Relaxed structures from a DFT study of CH3CHO adsorbed on Ni/Si-terminated NiSi(111)

They can include metastable forms and reference structures, such as a clean host or a free molecule. Learned potentials proposed many of the starting structures, and made any amorphous part.

A slab (C2H4Ni42OSi48), relaxed in rev-vdW-DF2 with the first 51 atoms held:
97
Lattice="12.2077 0 0 -3.6401 9.4845 0 0 0 25" pbc="T T F"
Si 10.925 0.632 6
Si 5.643 3.794 6
Si 0.36 6.955 6
Ni 10.224 2.833 6.214
Ni 4.942 5.995 6.214
Ni -0.341 9.156 6.214
Si 5.426 0.475 6.349
Si 0.144 3.637 6.349
Si 7.069 6.798 6.349
Si 1.746 1.488 6.425
Si 8.671 4.65 6.425
Si 3.389 7.811 6.425
Ni 3.874 2.291 6.56
Ni -1.409 5.453 6.56
Ni 5.516 8.614 6.56
Si 8.455 1.331 6.774
Si 3.172 4.492 6.774
Si -2.11 7.654 6.774
Ni 6.365 2.25 7.511
Ni 1.083 5.412 7.511
Ni 8.008 8.573 7.511
Ni -0.119 1.743 7.78
Ni 6.806 4.905 7.78
Ni 1.523 8.066 7.78
Si 9.998 2.662 8.517
Si 4.716 5.824 8.517
Si -0.567 8.985 8.517
Ni 2.372 1.702 8.731
Ni 9.297 4.863 8.731
Ni 4.015 8.025 8.731
Si 6.102 0.357 8.942
Si 4.499 2.505 8.866
Si 0.82 3.518 8.942
Si -0.783 5.667 8.866
Si 7.745 6.68 8.942
Si 6.142 8.828 8.866
Ni 8.229 1.16 9.077
Ni 2.947 4.321 9.077
Ni -2.336 7.483 9.077
Si 0.603 0.2 9.291
Si 7.528 3.361 9.291
Si 2.246 6.522 9.291
Ni 10.721 1.119 10.028
Ni 5.438 4.28 10.028
Ni 0.156 7.441 10.028
Ni 4.236 0.612 10.296
Ni -1.046 3.773 10.296
Ni 5.879 6.934 10.296
Si 2.147 1.531 11.033
Si 9.072 4.692 11.033
Si 3.789 7.854 11.033
Ni 6.721 0.57 11.238
Ni 8.383 6.881 11.21
Ni 1.422 3.727 11.277
Si 8.852 1.353 11.394
Si 3.572 4.486 11.418
Si -1.69 7.684 11.415
Si 5.194 2.369 11.525
Si -0.111 5.544 11.467
Si 6.83 8.688 11.464
Ni 7.328 3.193 11.598
Ni 2.024 6.33 11.585
Ni -3.245 9.483 11.565
Si -0.314 2.216 11.772
Si 6.607 5.397 11.772
Si 1.333 8.555 11.793
Ni 4.468 6.283 12.528
Ni 9.742 3.125 12.589
Ni -0.783 9.473 12.563
Ni -2.007 5.785 12.821
Ni 4.939 8.885 12.807
Ni 3.301 2.609 12.884
Si 6.616 0.315 13.646
Si 8.187 6.608 13.594
Si 1.232 3.421 13.688
Ni 0.426 5.658 13.706
Ni 7.375 8.824 13.691
Ni 5.832 2.555 13.768
Si 0.936 0.014 13.935
Si 9.495 1.164 13.911
Ni -0.503 1.833 13.939
Ni 6.388 5.046 13.932
Si 2.569 6.345 13.939
Si 4.216 4.394 14.049
Si -1.041 7.549 14.014
Ni 1.169 8.192 13.985
Si 4.272 0.931 14.228
Si 7.995 3.371 14.164
Si -1.178 4.116 14.235
Si 5.829 7.223 14.226
O 10.334 4.01 15.75
C 8.912 3.849 15.884
H 8.496 4.841 16.138
H 9.01 1.858 16.749
C 8.615 2.856 16.994
H 7.528 2.772 17.149
H 9.081 3.191 17.933

A slab (C2H4Ni42OSi48), relaxed in rev-vdW-DF2 with the first 51 atoms held:
97
Lattice="12.2077 0 0 -3.6401 9.4845 0 0 0 25" pbc="T T F"
Si 10.925 0.632 6
Si 5.643 3.794 6
Si 0.36 6.955 6
Ni 10.224 2.833 6.214
Ni 4.942 5.995 6.214
Ni -0.341 9.156 6.214
Si 5.426 0.475 6.349
Si 0.144 3.637 6.349
Si 7.069 6.798 6.349
Si 1.746 1.488 6.425
Si 8.671 4.65 6.425
Si 3.389 7.811 6.425
Ni 3.874 2.291 6.56
Ni -1.409 5.453 6.56
Ni 5.516 8.614 6.56
Si 8.455 1.331 6.774
Si 3.172 4.492 6.774
Si -2.11 7.654 6.774
Ni 6.365 2.25 7.511
Ni 1.083 5.412 7.511
Ni 8.008 8.573 7.511
Ni -0.119 1.743 7.78
Ni 6.806 4.905 7.78
Ni 1.523 8.066 7.78
Si 9.998 2.662 8.517
Si 4.716 5.824 8.517
Si -0.567 8.985 8.517
Ni 2.372 1.702 8.731
Ni 9.297 4.863 8.731
Ni 4.015 8.025 8.731
Si 6.102 0.357 8.942
Si 4.499 2.505 8.866
Si 0.82 3.518 8.942
Si -0.783 5.667 8.866
Si 7.745 6.68 8.942
Si 6.142 8.828 8.866
Ni 8.229 1.16 9.077
Ni 2.947 4.321 9.077
Ni -2.336 7.483 9.077
Si 0.603 0.2 9.291
Si 7.528 3.361 9.291
Si 2.246 6.522 9.291
Ni 10.721 1.119 10.028
Ni 5.438 4.28 10.028
Ni 0.156 7.441 10.028
Ni 4.236 0.612 10.296
Ni -1.046 3.773 10.296
Ni 5.879 6.934 10.296
Si 2.147 1.531 11.033
Si 9.072 4.692 11.033
Si 3.789 7.854 11.033
Ni 6.72 0.57 11.237
Ni 8.374 6.882 11.235
Ni 1.426 3.728 11.266
Si 8.849 1.355 11.395
Si 3.574 4.485 11.419
Si -1.694 7.677 11.418
Si 5.188 2.368 11.53
Si -0.108 5.539 11.471
Si 6.826 8.696 11.451
Ni 0.398 0.006 11.569
Ni 7.324 3.179 11.572
Ni 2.023 6.33 11.587
Si -0.308 2.221 11.765
Si 6.596 5.387 11.775
Si 1.34 8.555 11.791
Ni 4.468 6.284 12.533
Ni 9.722 3.122 12.614
Ni -0.774 9.468 12.558
Ni -1.999 5.765 12.822
Ni 4.943 8.886 12.815
Ni 3.297 2.608 12.888
Si 8.191 6.554 13.623
Si 6.625 0.326 13.655
Si 1.229 3.429 13.679
Ni 0.426 5.657 13.708
Ni 7.418 8.792 13.661
Ni 5.845 2.561 13.77
Si 0.963 0.011 13.937
Si 9.569 1.125 13.882
Ni -0.481 1.819 13.934
Ni 6.363 5.071 13.948
Si 2.565 6.347 13.945
Si 4.202 4.394 14.045
Si -1.03 7.537 14.007
Ni 1.177 8.194 13.981
Si 7.972 3.479 14.148
Si 4.279 0.931 14.224
Si 5.836 7.244 14.221
Si -1.169 4.088 14.271
O 8.712 3.529 15.667
C 10.004 4.086 15.939
H 9.864 5.163 16.168
H 10.795 2.303 16.883
C 10.635 3.367 17.116
H -0.6 3.819 17.36
H 9.984 3.437 18.001

A slab (C2H4Ni42OSi48), relaxed in rev-vdW-DF2 with the first 51 atoms held:
97
Lattice="12.2077 0 0 -3.6401 9.4845 0 0 0 25" pbc="T T F"
Si 10.925 0.632 6
Si 5.643 3.794 6
Si 0.36 6.955 6
Ni 10.224 2.833 6.214
Ni 4.942 5.995 6.214
Ni -0.341 9.156 6.214
Si 5.426 0.475 6.349
Si 0.144 3.637 6.349
Si 7.069 6.798 6.349
Si 1.746 1.488 6.425
Si 8.671 4.65 6.425
Si 3.389 7.811 6.425
Ni 3.874 2.291 6.56
Ni -1.409 5.453 6.56
Ni 5.516 8.614 6.56
Si 8.455 1.331 6.774
Si 3.172 4.492 6.774
Si -2.11 7.654 6.774
Ni 6.365 2.25 7.511
Ni 1.083 5.412 7.511
Ni 8.008 8.573 7.511
Ni -0.119 1.743 7.78
Ni 6.806 4.905 7.78
Ni 1.523 8.066 7.78
Si 9.998 2.662 8.517
Si 4.716 5.824 8.517
Si -0.567 8.985 8.517
Ni 2.372 1.702 8.731
Ni 9.297 4.863 8.731
Ni 4.015 8.025 8.731
Si 6.102 0.357 8.942
Si 4.499 2.505 8.866
Si 0.82 3.518 8.942
Si -0.783 5.667 8.866
Si 7.745 6.68 8.942
Si 6.142 8.828 8.866
Ni 8.229 1.16 9.077
Ni 2.947 4.321 9.077
Ni -2.336 7.483 9.077
Si 0.603 0.2 9.291
Si 7.528 3.361 9.291
Si 2.246 6.522 9.291
Ni 10.721 1.119 10.028
Ni 5.438 4.28 10.028
Ni 0.156 7.441 10.028
Ni 4.236 0.612 10.296
Ni -1.046 3.773 10.296
Ni 5.879 6.934 10.296
Si 2.147 1.531 11.033
Si 9.072 4.692 11.033
Si 3.789 7.854 11.033
Ni 6.735 0.558 11.226
Ni 1.439 3.732 11.236
Ni 8.347 6.888 11.268
Si 8.873 1.356 11.417
Si 3.569 4.519 11.396
Si -1.711 7.646 11.418
Si 5.187 2.37 11.454
Si -0.094 5.53 11.533
Si 6.813 8.701 11.474
Ni 0.379 0.007 11.587
Ni 7.323 3.166 11.568
Ni 2.042 6.341 11.571
Si -0.302 2.233 11.791
Si 6.611 5.382 11.768
Si 1.316 8.549 11.774
Ni -0.816 9.445 12.531
Ni 9.791 3.15 12.557
Ni 4.437 6.288 12.623
Ni 3.301 2.561 12.809
Ni 4.922 8.934 12.833
Ni -1.988 5.771 12.889
Si 6.543 0.246 13.61
Ni 5.766 2.479 13.669
Si 1.344 3.489 13.652
Si 8.15 6.597 13.681
Ni 7.351 8.827 13.71
Ni 0.569 5.728 13.774
Si 0.924 0.029 13.944
Si 7.883 3.177 13.937
Si 4.266 4.292 13.889
Ni 6.437 4.986 13.937
Ni 1.08 8.234 13.944
Si 9.536 1.227 14.003
Ni -0.465 1.877 13.982
Si -1.079 7.557 14.044
Si 4.189 0.921 14.225
Si -1 4.099 14.225
Si 2.703 6.645 14.166
Si 5.752 7.265 14.273
O 3.417 6.791 15.684
C 4.779 7.141 15.972
H 4.4 9.266 16.269
H 5.221 6.302 16.542
C 4.819 8.407 16.816
H 5.857 8.647 17.092
H 4.231 8.264 17.735

A slab (C2H4Ni42OSi48), relaxed in rev-vdW-DF2 with the first 51 atoms held:
97
Lattice="12.2077 0 0 -3.6401 9.4845 0 0 0 25" pbc="T T F"
Si 10.925 0.632 6
Si 5.643 3.794 6
Si 0.36 6.955 6
Ni 10.224 2.833 6.214
Ni 4.942 5.995 6.214
Ni -0.341 9.156 6.214
Si 5.426 0.475 6.349
Si 0.144 3.637 6.349
Si 7.069 6.798 6.349
Si 1.746 1.488 6.425
Si 8.671 4.65 6.425
Si 3.389 7.811 6.425
Ni 3.874 2.291 6.56
Ni -1.409 5.453 6.56
Ni 5.516 8.614 6.56
Si 8.455 1.331 6.774
Si 3.172 4.492 6.774
Si -2.11 7.654 6.774
Ni 6.365 2.25 7.511
Ni 1.083 5.412 7.511
Ni 8.008 8.573 7.511
Ni -0.119 1.743 7.78
Ni 6.806 4.905 7.78
Ni 1.523 8.066 7.78
Si 9.998 2.662 8.517
Si 4.716 5.824 8.517
Si -0.567 8.985 8.517
Ni 2.372 1.702 8.731
Ni 9.297 4.863 8.731
Ni 4.015 8.025 8.731
Si 6.102 0.357 8.942
Si 4.499 2.505 8.866
Si 0.82 3.518 8.942
Si -0.783 5.667 8.866
Si 7.745 6.68 8.942
Si 6.142 8.828 8.866
Ni 8.229 1.16 9.077
Ni 2.947 4.321 9.077
Ni -2.336 7.483 9.077
Si 0.603 0.2 9.291
Si 7.528 3.361 9.291
Si 2.246 6.522 9.291
Ni 10.721 1.119 10.028
Ni 5.438 4.28 10.028
Ni 0.156 7.441 10.028
Ni 4.236 0.612 10.296
Ni -1.046 3.773 10.296
Ni 5.879 6.934 10.296
Si 2.147 1.531 11.033
Si 9.072 4.692 11.033
Si 3.789 7.854 11.033
Ni 1.454 3.719 11.223
Ni 8.365 6.894 11.237
Ni 6.705 0.567 11.275
Si 8.856 1.324 11.418
Si 3.592 4.522 11.416
Si -1.713 7.681 11.392
Si 5.174 2.382 11.466
Si -0.094 5.532 11.456
Si 6.837 8.691 11.529
Ni 0.404 0.028 11.592
Ni 7.307 3.17 11.587
Ni 2.041 6.324 11.567
Si -0.327 2.232 11.77
Si 6.622 5.395 11.793
Si 1.331 8.541 11.77
Ni 9.748 3.123 12.529
Ni 4.507 6.311 12.563
Ni -0.835 9.448 12.615
Ni 3.278 2.615 12.821
Ni -1.984 5.72 12.802
Ni 4.944 8.93 12.883
Si 1.255 3.413 13.604
Si 6.519 0.259 13.686
Ni 5.711 2.497 13.702
Ni 0.474 5.643 13.675
Si 8.274 6.66 13.651
Ni 7.488 8.893 13.771
Ni -0.568 1.91 13.935
Si 7.851 3.193 13.944
Si 2.593 6.338 13.935
Si -1.031 7.457 13.889
Ni 1.15 8.148 13.936
Si 9.483 1.234 14.046
Si 4.25 4.383 14.01
Ni 6.458 5.038 13.984
Si 1.067 0.335 14.155
Si 4.116 0.95 14.245
Si -1.104 4.083 14.227
Si 5.928 7.261 14.225
O 3.396 0.937 15.749
C 2.023 0.542 15.905
H -1.623 9.002 16.33
H 1.354 2.528 16.469
C 1.347 1.501 16.866
H 0.3 1.206 17.033
H 1.877 1.5 17.832

A slab (C2H4Ni42OSi48), relaxed in rev-vdW-DF2 with the first 51 atoms held:
97
Lattice="12.2077 0 0 -3.6401 9.4845 0 0 0 25" pbc="T T F"
Si 10.925 0.632 6
Si 5.643 3.794 6
Si 0.36 6.955 6
Ni 10.224 2.833 6.214
Ni 4.942 5.995 6.214
Ni -0.341 9.156 6.214
Si 5.426 0.475 6.349
Si 0.144 3.637 6.349
Si 7.069 6.798 6.349
Si 1.746 1.488 6.425
Si 8.671 4.65 6.425
Si 3.389 7.811 6.425
Ni 3.874 2.291 6.56
Ni -1.409 5.453 6.56
Ni 5.516 8.614 6.56
Si 8.455 1.331 6.774
Si 3.172 4.492 6.774
Si -2.11 7.654 6.774
Ni 6.365 2.25 7.511
Ni 1.083 5.412 7.511
Ni 8.008 8.573 7.511
Ni -0.119 1.743 7.78
Ni 6.806 4.905 7.78
Ni 1.523 8.066 7.78
Si 9.998 2.662 8.517
Si 4.716 5.824 8.517
Si -0.567 8.985 8.517
Ni 2.372 1.702 8.731
Ni 9.297 4.863 8.731
Ni 4.015 8.025 8.731
Si 6.102 0.357 8.942
Si 4.499 2.505 8.866
Si 0.82 3.518 8.942
Si -0.783 5.667 8.866
Si 7.745 6.68 8.942
Si 6.142 8.828 8.866
Ni 8.229 1.16 9.077
Ni 2.947 4.321 9.077
Ni -2.336 7.483 9.077
Si 0.603 0.2 9.291
Si 7.528 3.361 9.291
Si 2.246 6.522 9.291
Ni 10.721 1.119 10.028
Ni 5.438 4.28 10.028
Ni 0.156 7.441 10.028
Ni 4.236 0.612 10.296
Ni -1.046 3.773 10.296
Ni 5.879 6.934 10.296
Si 2.147 1.531 11.033
Si 9.072 4.692 11.033
Si 3.789 7.854 11.033
Ni 6.72 0.57 11.237
Ni 8.375 6.882 11.234
Ni 1.425 3.727 11.267
Si 8.848 1.355 11.394
Si 3.574 4.485 11.419
Si -1.693 7.678 11.418
Si 5.187 2.369 11.53
Si -0.108 5.539 11.47
Si 6.827 8.695 11.451
Ni 0.398 0.006 11.569
Ni 7.324 3.179 11.572
Ni 2.023 6.33 11.587
Si -0.31 2.221 11.767
Si 6.597 5.387 11.775
Si 1.341 8.555 11.791
Ni 4.468 6.283 12.533
Ni 9.722 3.121 12.614
Ni -0.774 9.469 12.558
Ni -1.998 5.766 12.82
Ni 4.943 8.886 12.814
Ni 3.297 2.608 12.889
Si 8.192 6.553 13.623
Si 6.626 0.326 13.655
Si 1.229 3.428 13.679
Ni 0.426 5.657 13.707
Ni 7.418 8.793 13.661
Ni 5.846 2.561 13.77
Si 0.963 0.013 13.936
Si 9.568 1.125 13.882
Ni -0.483 1.82 13.937
Ni 6.363 5.071 13.948
Si 2.565 6.346 13.945
Si 4.203 4.394 14.045
Si -1.031 7.538 14.006
Ni 1.177 8.194 13.981
Si 7.972 3.479 14.149
Si 4.28 0.932 14.224
Si 5.837 7.244 14.22
Si -1.17 4.09 14.27
O 8.712 3.532 15.667
C 10.002 4.095 15.937
H 9.858 5.172 16.158
H 10.785 2.322 16.91
C 10.633 3.39 17.124
H -0.597 3.839 17.355
H 9.985 3.479 18.009
